Relaxed structures: Fd-3m NdMg2(111) on P63/mmc K3Sb(10-10)

2 cells of NdMg2(111) on 1 of K3Sb(10-10), with [10-1] along [1-210]; the film is strained by +0.9% and −1.5% in the plane and +0.2% along its normal. The learned potential PET-MAD placed the film on the substrate, for up to three pairs of terminations. DFT then relaxed up to 6 Å on each side of the interface, with the rest of the substrate held and the rest of the film rigid, and the same atoms of each slab alone.

The interface (30 K, 24 Mg, 12 Nd and 10 Sb atoms), relaxed in r2SCAN+rVV10:
76
Lattice="6.0301 0 0 0 10.6928 0 0 0 53.76" pbc="T T F"
K 3.02 8.029 6.734
K 6.029 0.823 8.479
K 6.027 4.524 8.477
Sb 0.002 8.022 8.567
Sb 3.012 2.672 10.062
K 3.007 6.234 10.25
K 3.012 9.802 10.255
K 6.029 2.67 11.905
K 0 8.012 12.027
K 3.015 0.888 13.715
K 3.015 4.459 13.715
Sb 3.015 8.02 13.715
Sb 0 2.673 15.456
K 0 6.234 15.456
K 0 9.805 15.456
K 3.015 2.673 17.197
K 3.015 8.02 17.197
K 0 0.888 18.937
K 0 4.459 18.937
Sb 0 8.02 18.937
Sb 3.015 2.673 20.678
K 3.015 6.234 20.678
K 3.015 9.805 20.678
K 0 2.673 22.419
K 0 8.02 22.419
K 3.015 0.888 24.16
K 3.015 4.459 24.16
Sb 3.015 8.02 24.16
Sb 0 2.673 25.9
K 0 6.234 25.9
K 0 9.805 25.9
K 3.018 8.2 27.614
K 3.018 2.188 27.783
K 5.984 4.281 28.91
Sb 0.005 7.805 29.317
K 0.082 0.572 30.355
K 3.03 6.326 30.71
Sb 3.104 2.696 31.461
K 3.131 9.646 31.673
K 0.084 4.632 32.107
Mg 1.614 1.748 33.972
Mg 4.616 1.747 33.976
Mg 3.111 4.46 34.099
Mg 0.107 9.765 34.133
Mg 1.623 7.162 34.235
Mg 4.614 7.164 34.228
Nd 0.1 4.501 36.049
Nd 3.119 9.783 36.017
Mg 3.119 2.651 36.514
Mg 0.104 8.043 36.609
Nd 0.108 0.969 36.954
Nd 3.124 6.147 37.13
Mg 3.12 0.896 39.06
Mg 1.614 3.57 39.069
Mg 4.631 3.563 39.064
Mg 0.105 6.243 39.06
Mg 1.616 8.909 39.064
Mg 4.629 8.917 39.069
Nd 0.105 0.901 40.944
Nd 3.12 6.248 40.944
Mg 0.103 4.461 41.567
Mg 3.118 9.807 41.567
Nd 3.123 2.664 42.189
Nd 0.108 8.011 42.189
Mg 1.615 0.001 44.106
Mg 0.108 2.671 44.098
Mg 1.614 5.343 44.099
Mg 4.63 5.348 44.106
Mg 3.123 8.017 44.098
Mg 4.63 10.69 44.099
Nd 3.119 2.69 45.982
Nd 0.104 8.036 45.982
Mg 0.097 0.879 46.728
Mg 3.112 6.226 46.728
Nd 0.104 4.406 47.049
Nd 3.119 9.752 47.049

The slab of P63/mmc K3Sb(10-10) alone (30 K and 10 Sb atoms), relaxed in r2SCAN+rVV10:
40
Lattice="6.0301 0 0 0 10.6928 0 0 0 40.32" pbc="T T F"
K 3.02 8.029 7.088
K 6.029 0.823 8.834
K 6.027 4.524 8.831
Sb 0.002 8.022 8.922
Sb 3.012 2.672 10.416
K 3.007 6.234 10.604
K 3.012 9.802 10.609
K 6.029 2.67 12.26
K 0 8.012 12.381
K 3.015 0.888 14.07
K 3.015 4.459 14.07
Sb 3.015 8.02 14.07
Sb 0 2.673 15.81
K 0 6.234 15.81
K 0 9.805 15.81
K 3.015 2.673 17.551
K 3.015 8.02 17.551
K 0 0.888 19.292
K 0 4.459 19.292
Sb 0 8.02 19.292
Sb 3.015 2.673 21.032
K 3.015 6.234 21.032
K 3.015 9.805 21.032
K 0 2.673 22.773
K 0 8.02 22.773
K 3.015 0.888 24.514
K 3.015 4.459 24.514
Sb 3.015 8.02 24.514
Sb 0 2.673 26.255
K 0 6.234 26.255
K 0 9.805 26.255
K 3.015 2.67 27.954
K 3.015 8.025 28.058
K 6.029 0.879 29.727
K 6.025 4.455 29.701
Sb 0 8.016 29.888
Sb 3.012 2.671 31.393
K 3.01 6.163 31.488
K 3.017 9.871 31.488
K 6.028 2.692 33.231

The strained slab of Fd-3m NdMg2(111) alone (24 Mg and 12 Nd atoms), relaxed in r2SCAN+rVV10:
36
Lattice="6.0301 0 0 0 10.6928 0 0 0 26.88" pbc="T T F"
Mg 1.635 1.761 6.975
Mg 4.634 1.76 6.976
Mg 3.134 4.407 6.972
Mg 1.619 7.107 6.975
Mg 4.65 7.107 6.974
Mg 0.12 9.753 6.972
Nd 0.121 4.413 8.893
Nd 3.136 9.759 8.892
Mg 3.137 2.637 9.444
Mg 0.122 7.983 9.444
Nd 0.125 0.855 9.924
Nd 3.14 6.203 9.924
Mg 3.141 0.862 11.94
Mg 1.634 3.535 11.949
Mg 4.652 3.528 11.944
Mg 0.126 6.208 11.94
Mg 1.637 8.874 11.944
Mg 4.649 8.882 11.949
Nd 0.126 0.867 13.823
Nd 3.141 6.213 13.823
Mg 0.123 4.426 14.446
Mg 3.138 9.773 14.446
Nd 3.143 2.63 15.069
Nd 0.128 7.976 15.069
Mg 0.129 2.636 16.977
Mg 1.635 5.308 16.978
Mg 4.65 5.313 16.986
Mg 3.143 7.982 16.977
Mg 1.635 10.659 16.986
Mg 4.65 10.655 16.978
Nd 3.14 2.655 18.862
Nd 0.125 8.001 18.862
Mg 0.117 0.845 19.608
Mg 3.132 6.191 19.608
Nd 0.124 4.371 19.929
Nd 3.139 9.717 19.929

The interface (30 K, 24 Mg, 12 Nd and 10 Sb atoms), relaxed in r2SCAN+rVV10:
76
Lattice="6.0301 0 0 0 10.6928 0 0 0 53.76" pbc="T T F"
K 3.02 8.029 6.603
K 6.029 0.823 8.348
K 6.027 4.524 8.346
Sb 0.002 8.022 8.437
Sb 3.012 2.672 9.931
K 3.007 6.234 10.119
K 3.012 9.802 10.124
K 6.029 2.67 11.774
K 0 8.012 11.896
K 3.015 0.888 13.584
K 3.015 4.459 13.584
Sb 3.015 8.02 13.584
Sb 0 2.673 15.325
K 0 6.234 15.325
K 0 9.805 15.325
K 3.015 2.673 17.066
K 3.015 8.02 17.066
K 0 0.888 18.806
K 0 4.459 18.806
Sb 0 8.02 18.806
Sb 3.015 2.673 20.547
K 3.015 6.234 20.547
K 3.015 9.805 20.547
K 0 2.673 22.288
K 0 8.02 22.288
K 3.015 0.888 24.029
K 3.015 4.459 24.029
Sb 3.015 8.02 24.029
Sb 0 2.673 25.769
K 0 6.234 25.769
K 0 9.805 25.769
K 3.017 2.152 27.46
K 3.015 7.978 27.956
K 6.025 4.148 28.87
Sb 0.01 7.647 30.174
K 0.018 0.555 30.379
Sb 3.033 2.503 30.802
K 3.023 5.979 31.114
K 3.038 9.626 31.577
K 0.018 4.019 32.069
Nd 0.02 7.73 33.765
Nd 3.042 2.296 33.941
Mg 0.027 0.519 34.51
Mg 3.043 5.892 34.611
Nd 3.044 9.378 35.484
Nd 0.024 4.148 35.623
Mg 1.542 1.421 37.149
Mg 0.03 9.446 37.123
Mg 4.547 1.421 37.151
Mg 3.042 4.108 37.187
Mg 1.532 6.797 37.167
Mg 4.555 6.798 37.167
Nd 0.029 4.125 39.096
Nd 3.045 9.486 39.077
Mg 3.044 2.34 39.67
Mg 0.029 7.687 39.67
Nd 0.034 0.544 40.293
Nd 3.049 5.89 40.293
Mg 3.046 0.558 42.17
Mg 1.54 3.231 42.179
Mg 4.557 3.224 42.174
Mg 0.031 5.904 42.17
Mg 1.542 8.57 42.174
Mg 4.555 8.578 42.179
Nd 0.023 0.573 44.14
Nd 3.038 5.919 44.14
Mg 0.024 4.114 44.679
Mg 3.039 9.461 44.679
Nd 3.037 2.316 45.327
Nd 0.022 7.662 45.327
Mg 0.021 2.337 47.168
Mg 1.523 4.988 47.16
Mg 4.548 4.992 47.158
Mg 3.036 7.684 47.168
Mg 1.533 10.338 47.158
Mg 4.538 10.334 47.16

The strained slab of Fd-3m NdMg2(111) alone (24 Mg and 12 Nd atoms), relaxed in r2SCAN+rVV10:
36
Lattice="6.0301 0 0 0 10.6928 0 0 0 26.88" pbc="T T F"
Nd 3.055 2.277 6.991
Nd 0.039 7.622 6.99
Mg 0.038 0.516 7.306
Mg 3.053 5.863 7.305
Nd 0.036 4.113 8.113
Nd 3.051 9.457 8.116
Mg 1.544 1.423 9.912
Mg 4.562 1.424 9.913
Mg 3.052 4.094 9.908
Mg 1.547 6.769 9.913
Mg 4.559 6.769 9.912
Mg 0.037 9.44 9.909
Nd 0.039 4.106 11.808
Nd 3.054 9.453 11.809
Mg 3.053 2.314 12.436
Mg 0.038 7.66 12.436
Nd 0.043 0.517 13.058
Nd 3.058 5.864 13.058
Mg 3.055 0.532 14.936
Mg 1.549 3.205 14.944
Mg 4.566 3.198 14.94
Mg 0.04 5.878 14.936
Mg 1.551 8.544 14.94
Mg 4.564 8.552 14.944
Nd 0.032 0.547 16.906
Nd 3.047 5.893 16.906
Mg 0.033 4.088 17.444
Mg 3.048 9.435 17.444
Nd 3.046 2.29 18.093
Nd 0.031 7.636 18.093
Mg 0.03 2.311 19.934
Mg 1.532 4.962 19.925
Mg 4.558 4.965 19.924
Mg 3.045 7.658 19.934
Mg 1.542 10.312 19.924
Mg 4.547 10.308 19.925
